Relaxed surfaces of Ti3N4Al2O2 (R-3m)

Miller indices refer to the conventional cell with roughly a = 3.0 Å, c = 40.8 Å. A slab's termination, or an adsorbate's site, needn't be the most stable one. Unless it was free, the lattice is the bulk crystal's, which may come from another functional.

A (0001) slab (2 Al, 4 N, 2 O and 3 Ti atoms), relaxed in r2SCAN:
11
Lattice="3.0049 0 0 -1.5024 2.6023 0 0 0 26.5048" pbc="T T F"
O 0 0 7.339
Al 0 1.735 7.93
N 0 1.735 9.72
Ti 0 0 10.802
N 1.502 0.867 12.025
Ti 0 1.735 13.252
N 0 0 14.48
Ti 1.502 0.867 15.703
N 0 1.735 16.785
Al 0 1.735 18.575
O 1.502 0.867 19.165
